Relaxed structures from a DFT study of the reaction NH3(g) + CH3* → NH2* + CH4(g) (exchange with a surface group; the molecule's H atom bonds to the surface group's C atom, and the rest of the molecule stays on the surface) at a surface Ga atom on otherwise H-covered GaN(0001), with one Sc atom in the nearest like top site that isn't bonded to the site

They can include metastable forms and reference structures, such as a clean host or a free molecule. Learned potentials proposed many of the starting structures, and made any amorphous part.

A slab (B3CF9Ga47H23N49Sc), relaxed in r2SCAN+rVV10 with the first 45 atoms held:
133
Lattice="11.0051 0 0 -5.5026 9.5307 0 0 0 27.5" pbc="T T F"
F 3.091 1.156 6
F 8.459 2.099 6
F -0.544 3.099 6
F -2.412 4.332 6
F 2.956 5.276 6
F 4.958 6.276 6
F 3.091 7.509 6
F -2.546 8.453 6
F -0.544 9.453 6
B 3.668 0 6.457
B -1.834 3.177 6.457
B 3.668 6.354 6.457
H 9.171 0 6.987
H 0.917 1.588 6.987
H 6.42 1.588 6.987
H 3.668 3.177 6.987
H 0.917 4.765 6.987
H 6.42 4.765 6.987
H -1.834 6.354 6.987
H -4.585 7.942 6.987
H 0.917 7.942 6.987
N 3.668 0 7.997
N 9.171 0 7.997
N 0.917 1.588 7.997
N 6.42 1.588 7.997
N -1.834 3.177 7.997
N 3.668 3.177 7.997
N 0.917 4.765 7.997
N 6.42 4.765 7.997
N -1.834 6.354 7.997
N 3.668 6.354 7.997
N -4.585 7.942 7.997
N 0.917 7.942 7.997
Ga 1.834 0 8.635
Ga 7.337 0 8.635
Ga -0.917 1.588 8.635
Ga 4.586 1.588 8.635
Ga 1.834 3.177 8.635
Ga 7.337 3.177 8.635
Ga -0.917 4.765 8.635
Ga 4.585 4.765 8.635
Ga -3.668 6.354 8.635
Ga 1.834 6.354 8.635
Ga -0.917 7.942 8.635
Ga 4.585 7.942 8.635
N 1.83 0 10.575
N 7.334 0.002 10.57
N -0.914 1.585 10.581
N 4.59 1.593 10.579
N 1.836 3.175 10.565
N 7.331 3.173 10.584
N -0.916 4.77 10.58
N 4.588 4.761 10.581
N -3.669 6.354 10.565
N 1.83 6.355 10.579
N -0.915 7.939 10.575
N 4.587 7.947 10.579
Ga 3.669 0.001 11.221
Ga 9.168 0 11.222
Ga 0.921 1.586 11.226
Ga 6.415 1.587 11.244
Ga -1.835 3.177 11.222
Ga 3.669 3.173 11.229
Ga 0.919 4.763 11.219
Ga 6.422 4.766 11.224
Ga -1.835 6.359 11.225
Ga 3.669 6.354 11.221
Ga -4.583 7.944 11.225
Ga 0.913 7.943 11.227
N 3.667 0.001 13.167
N 9.164 0 13.161
N 0.926 1.589 13.161
N 6.413 1.582 13.191
N -1.832 3.179 13.191
N 3.661 3.172 13.165
N 0.922 4.758 13.153
N 6.426 4.77 13.161
N -1.84 6.364 13.159
N 3.67 6.355 13.187
N -4.579 7.941 13.159
N 0.912 7.945 13.162
Ga -0.897 1.563 13.79
Ga 4.568 1.59 13.844
Ga 1.833 3.175 13.847
Ga 7.313 3.181 13.812
Ga 4.6 4.736 13.793
Ga -0.901 4.802 13.786
Ga -3.667 6.359 13.841
Ga 1.804 6.353 13.792
Ga -0.918 7.944 13.825
Ga 4.605 7.967 13.795
Ga -3.671 9.529 13.823
Ga 1.834 9.517 13.852
N 4.606 4.747 15.749
N -0.89 4.807 15.748
N 4.519 1.599 15.78
N 10.098 1.567 15.754
N 1.814 3.179 15.761
N 7.355 3.233 15.781
N 1.817 6.33 15.754
N -3.665 6.371 15.756
N -0.913 7.935 15.756
N 4.605 7.956 15.763
N -3.697 9.523 15.754
N 1.857 9.469 15.764
Ga -1.799 3.198 16.016
Ga 3.672 6.349 16.022
Ga -1.868 9.511 16.316
Ga 0.93 1.592 16.482
Ga 3.62 3.196 16.523
Ga 0.926 4.742 16.513
Ga 6.436 4.825 16.503
Ga -1.848 6.367 16.482
Ga -4.57 7.936 16.499
Ga 0.915 7.915 16.496
Ga 3.664 9.514 16.504
Sc 6.404 1.558 16.621
H 0.917 1.549 18.042
H -1.842 6.375 18.044
H 0.89 7.864 18.05
H 9.176 0.038 18.056
H 0.873 4.772 18.061
H 6.407 4.764 18.056
H -4.566 7.95 18.057
N -1.797 9.486 18.341
H 6.098 1.249 18.462
C 3.635 3.363 18.488
H 4.592 0.423 18.622
H -1.792 8.53 18.694
H 2.919 0.447 18.759
H 3.576 4.42 18.761
H 2.767 2.872 18.932
H 4.546 2.96 18.933

A slab (B3CF9Ga47H23N49Sc), relaxed in r2SCAN+rVV10 with the first 45 atoms held:
133
Lattice="11.0051 0 0 -5.5026 9.5307 0 0 0 27.5" pbc="T T F"
F 3.091 1.156 6
F 8.459 2.099 6
F -0.544 3.099 6
F -2.412 4.332 6
F 2.956 5.276 6
F 4.958 6.276 6
F 3.091 7.509 6
F -2.546 8.453 6
F -0.544 9.453 6
B 3.668 0 6.457
B -1.834 3.177 6.457
B 3.668 6.354 6.457
H 9.171 0 6.987
H 0.917 1.588 6.987
H 6.42 1.588 6.987
H 3.668 3.177 6.987
H 0.917 4.765 6.987
H 6.42 4.765 6.987
H -1.834 6.354 6.987
H -4.585 7.942 6.987
H 0.917 7.942 6.987
N 3.668 0 7.997
N 9.171 0 7.997
N 0.917 1.588 7.997
N 6.42 1.588 7.997
N -1.834 3.177 7.997
N 3.668 3.177 7.997
N 0.917 4.765 7.997
N 6.42 4.765 7.997
N -1.834 6.354 7.997
N 3.668 6.354 7.997
N -4.585 7.942 7.997
N 0.917 7.942 7.997
Ga 1.834 0 8.635
Ga 7.337 0 8.635
Ga -0.917 1.588 8.635
Ga 4.586 1.588 8.635
Ga 1.834 3.177 8.635
Ga 7.337 3.177 8.635
Ga -0.917 4.765 8.635
Ga 4.585 4.765 8.635
Ga -3.668 6.354 8.635
Ga 1.834 6.354 8.635
Ga -0.917 7.942 8.635
Ga 4.585 7.942 8.635
N 1.83 0 10.575
N 7.334 0.002 10.57
N -0.914 1.585 10.581
N 4.59 1.593 10.578
N 1.836 3.175 10.565
N 7.331 3.173 10.584
N -0.916 4.77 10.58
N 4.588 4.761 10.581
N -3.669 6.354 10.565
N 1.83 6.355 10.579
N -0.915 7.939 10.575
N 4.588 7.947 10.579
Ga 3.669 0.001 11.221
Ga 9.168 0 11.223
Ga 0.921 1.586 11.227
Ga 6.415 1.587 11.244
Ga -1.835 3.177 11.222
Ga 3.669 3.173 11.23
Ga 0.919 4.762 11.219
Ga 6.422 4.766 11.224
Ga -1.835 6.359 11.225
Ga 3.669 6.354 11.221
Ga -4.583 7.944 11.225
Ga 0.914 7.943 11.227
N 3.667 0.001 13.168
N 9.164 0 13.16
N 0.927 1.589 13.161
N 6.413 1.582 13.191
N -1.832 3.179 13.191
N 3.661 3.172 13.165
N 0.922 4.758 13.153
N 6.426 4.77 13.162
N -1.84 6.364 13.159
N 3.67 6.355 13.187
N -4.579 7.941 13.159
N 0.912 7.945 13.161
Ga -0.897 1.563 13.79
Ga 4.568 1.59 13.845
Ga 1.833 3.175 13.848
Ga 7.313 3.181 13.812
Ga 4.6 4.736 13.794
Ga -0.901 4.802 13.787
Ga -3.667 6.359 13.841
Ga 1.804 6.353 13.793
Ga -0.918 7.944 13.825
Ga 4.605 7.967 13.795
Ga -3.671 9.529 13.823
Ga 1.834 9.517 13.852
N 4.606 4.747 15.75
N -0.89 4.807 15.748
N 4.519 1.599 15.781
N 10.098 1.567 15.753
N 1.814 3.179 15.762
N 7.355 3.233 15.782
N 1.817 6.33 15.755
N -3.665 6.371 15.756
N -0.913 7.935 15.755
N 4.605 7.956 15.764
N -3.698 9.523 15.754
N 1.857 9.469 15.765
Ga -1.799 3.198 16.016
Ga 3.672 6.349 16.022
Ga -1.868 9.511 16.316
Ga 0.929 1.592 16.483
Ga 3.62 3.196 16.524
Ga 0.926 4.742 16.514
Ga 6.436 4.825 16.503
Ga -1.848 6.367 16.482
Ga -4.57 7.936 16.5
Ga 0.915 7.915 16.496
Ga 3.664 9.515 16.504
Sc 6.405 1.557 16.622
H 0.915 1.549 18.043
H -1.84 6.377 18.044
H 0.89 7.866 18.05
H 9.177 0.041 18.057
H 0.872 4.774 18.062
H 6.408 4.762 18.056
H -4.567 7.947 18.057
N -1.797 9.477 18.342
H 6.095 1.251 18.463
C 3.636 3.364 18.489
H 4.581 0.432 18.626
H -1.767 8.518 18.684
H 2.907 0.414 18.765
H 3.563 4.42 18.762
H 2.776 2.861 18.936
H 4.553 2.973 18.931

A slab (B3CF9Ga47H23N49Sc), relaxed in r2SCAN+rVV10 with the first 45 atoms held:
133
Lattice="11.0051 0 0 -5.5026 9.5307 0 0 0 27.5" pbc="T T F"
F 3.091 1.156 6
F 8.459 2.099 6
F -0.544 3.099 6
F -2.412 4.332 6
F 2.956 5.276 6
F 4.958 6.276 6
F 3.091 7.509 6
F -2.546 8.453 6
F -0.544 9.453 6
B 3.668 0 6.457
B -1.834 3.177 6.457
B 3.668 6.354 6.457
H 9.171 0 6.987
H 0.917 1.588 6.987
H 6.42 1.588 6.987
H 3.668 3.177 6.987
H 0.917 4.765 6.987
H 6.42 4.765 6.987
H -1.834 6.354 6.987
H -4.585 7.942 6.987
H 0.917 7.942 6.987
N 3.668 0 7.997
N 9.171 0 7.997
N 0.917 1.588 7.997
N 6.42 1.588 7.997
N -1.834 3.177 7.997
N 3.668 3.177 7.997
N 0.917 4.765 7.997
N 6.42 4.765 7.997
N -1.834 6.354 7.997
N 3.668 6.354 7.997
N -4.585 7.942 7.997
N 0.917 7.942 7.997
Ga 1.834 0 8.635
Ga 7.337 0 8.635
Ga -0.917 1.588 8.635
Ga 4.586 1.588 8.635
Ga 1.834 3.177 8.635
Ga 7.337 3.177 8.635
Ga -0.917 4.765 8.635
Ga 4.585 4.765 8.635
Ga -3.668 6.354 8.635
Ga 1.834 6.354 8.635
Ga -0.917 7.942 8.635
Ga 4.585 7.942 8.635
N 1.83 0 10.58
N 7.336 0.002 10.569
N -0.915 1.585 10.58
N 4.589 1.593 10.584
N 1.836 3.177 10.566
N 7.331 3.176 10.584
N -0.914 4.769 10.58
N 4.588 4.759 10.576
N 1.829 6.354 10.575
N 7.335 6.352 10.565
N -0.914 7.94 10.58
N 4.587 7.946 10.574
Ga 3.668 0 11.223
Ga 0.919 1.592 11.223
Ga 6.42 1.587 11.237
Ga -1.834 3.177 11.222
Ga 3.669 3.18 11.232
Ga 0.921 4.766 11.225
Ga 6.415 4.766 11.23
Ga -1.836 6.354 11.22
Ga 3.669 6.352 11.218
Ga 0.92 7.941 11.226
Ga 6.417 7.941 11.222
Ga 3.668 9.528 11.225
N 0.919 1.596 13.16
N 6.423 1.584 13.185
N -1.831 3.18 13.189
N 3.662 3.183 13.169
N 0.927 4.763 13.159
N 6.414 4.775 13.167
N -1.84 6.355 13.156
N 3.67 6.35 13.163
N 0.924 7.942 13.162
N 6.417 7.935 13.155
N -1.838 9.529 13.191
N 3.666 9.525 13.16
Ga 4.586 1.615 13.812
Ga 10.099 1.561 13.795
Ga 7.314 3.192 13.806
Ga -0.895 4.795 13.792
Ga 4.583 4.762 13.834
Ga -3.67 6.358 13.839
Ga 1.836 6.351 13.818
Ga -0.899 7.917 13.794
Ga 4.588 7.94 13.814
Ga -3.706 9.527 13.793
Ga 1.833 3.18 13.851
Ga 1.843 9.518 13.851
N 1.831 6.339 15.749
N 4.603 7.937 15.743
N 4.527 1.601 15.774
N 10.096 1.57 15.759
N 1.813 3.182 15.767
N 7.353 3.245 15.77
N 4.587 4.75 15.772
N -0.892 4.806 15.755
N -3.66 6.377 15.752
N -0.906 7.921 15.76
N -3.717 9.529 15.759
N 1.87 9.476 15.763
Ga -1.804 3.198 16.034
Ga -1.866 9.513 16.027
Ga 3.671 6.354 16.291
Ga 0.921 1.612 16.512
Ga 3.617 3.192 16.524
Ga 0.93 4.764 16.492
Ga 6.423 4.829 16.491
Ga -1.86 6.356 16.511
Ga 0.938 7.918 16.481
Ga 6.416 7.926 16.486
Ga 3.684 9.498 16.487
Sc 6.438 1.576 16.628
H 0.912 4.816 18.05
H 6.397 4.841 18.049
H 0.934 7.891 18.043
H 6.381 7.927 18.048
H 3.729 9.476 18.044
H 0.89 1.576 18.062
H -1.836 6.355 18.061
N 3.671 6.437 18.332
H 6.557 1.554 18.479
C 3.65 3.089 18.498
H 4.39 7.088 18.648
H 3.857 5.527 18.748
H 2.769 6.771 18.671
H 3.531 2.049 18.814
H 4.598 3.429 18.921
H 2.815 3.639 18.94

A slab (B3F9Ga47H19N49Sc), relaxed in r2SCAN+rVV10 with the first 45 atoms held:
128
Lattice="11.0051 0 0 -5.5026 9.5307 0 0 0 27.5" pbc="T T F"
F 3.091 1.156 6
F 8.459 2.099 6
F -0.544 3.099 6
F -2.412 4.332 6
F 2.956 5.276 6
F 4.958 6.276 6
F 3.091 7.509 6
F -2.546 8.453 6
F -0.544 9.453 6
B 3.668 0 6.457
B -1.834 3.177 6.457
B 3.668 6.354 6.457
H 9.171 0 6.987
H 0.917 1.588 6.987
H 6.42 1.588 6.987
H 3.668 3.177 6.987
H 0.917 4.765 6.987
H 6.42 4.765 6.987
H -1.834 6.354 6.987
H -4.585 7.942 6.987
H 0.917 7.942 6.987
N 3.668 0 7.997
N 9.171 0 7.997
N 0.917 1.588 7.997
N 6.42 1.588 7.997
N -1.834 3.177 7.997
N 3.668 3.177 7.997
N 0.917 4.765 7.997
N 6.42 4.765 7.997
N -1.834 6.354 7.997
N 3.668 6.354 7.997
N -4.585 7.942 7.997
N 0.917 7.942 7.997
Ga 1.834 0 8.635
Ga 7.337 0 8.635
Ga -0.917 1.588 8.635
Ga 4.586 1.588 8.635
Ga 1.834 3.177 8.635
Ga 7.337 3.177 8.635
Ga -0.917 4.765 8.635
Ga 4.585 4.765 8.635
Ga -3.668 6.354 8.635
Ga 1.834 6.354 8.635
Ga -0.917 7.942 8.635
Ga 4.585 7.942 8.635
N 7.339 0 10.577
N 4.589 1.589 10.583
N 10.09 1.576 10.584
N 1.83 3.176 10.563
N 7.335 3.164 10.578
N -0.918 4.769 10.58
N 4.59 4.762 10.576
N -3.668 6.365 10.561
N 1.825 6.357 10.572
N -0.912 7.946 10.582
N 4.587 7.951 10.572
N -3.672 9.528 10.587
Ga 3.668 0.002 11.235
Ga 0.918 1.588 11.226
Ga 6.417 1.582 11.245
Ga -1.831 3.17 11.219
Ga 3.665 3.173 11.215
Ga 0.92 4.769 11.221
Ga 6.435 4.766 11.199
Ga -1.834 6.362 11.217
Ga 3.664 6.364 11.207
Ga 0.92 7.942 11.238
Ga 6.407 7.943 11.238
Ga 3.669 9.521 11.248
N 3.652 3.181 13.148
N 6.46 4.775 13.118
N 3.659 6.363 13.146
N 3.665 0.01 13.213
N 0.921 1.593 13.164
N 6.409 1.581 13.2
N -1.825 3.166 13.183
N 0.922 4.767 13.154
N -1.836 6.372 13.15
N 0.925 7.94 13.175
N 6.394 7.937 13.179
N 3.667 9.508 13.194
Ga 4.618 4.776 13.709
Ga 10.105 1.549 13.806
Ga 4.573 1.633 13.832
Ga 1.823 3.185 13.834
Ga 7.32 3.186 13.796
Ga -0.906 4.798 13.771
Ga 1.836 6.347 13.834
Ga -3.663 6.365 13.83
Ga -0.896 7.927 13.815
Ga -3.71 9.523 13.812
Ga 4.57 7.913 13.889
Ga 1.837 9.515 13.878
N 4.692 4.756 15.583
N -0.926 4.808 15.718
N -3.648 6.389 15.74
N -0.893 1.55 15.773
N 4.478 1.668 15.846
N 1.8 3.2 15.764
N 7.366 3.214 15.758
N 1.821 6.315 15.769
N -0.904 7.947 15.778
N -3.728 9.52 15.771
N 1.851 9.476 15.79
N 4.558 7.864 15.859
Ga -1.794 3.18 16.014
Ga 3.623 0.001 16.073
Ga 3.615 3.37 16.375
Ga 6.456 4.82 16.422
Ga 3.655 6.192 16.366
Ga 0.935 1.607 16.522
Ga 0.865 4.767 16.489
Ga -1.861 6.366 16.507
Ga 0.948 7.905 16.52
Ga 6.41 7.905 16.538
Ga 3.663 9.48 16.534
Sc 6.404 1.583 16.655
N 3.514 4.773 17.885
H 0.718 4.735 18.036
H 6.364 4.797 17.979
H 9.146 0.083 18.084
H 0.977 1.614 18.073
H -1.826 6.329 18.054
H -4.535 7.928 18.087
H 0.924 7.883 18.073
H 4.372 4.75 18.433
H 6.004 1.691 18.472
H 2.734 4.776 18.536
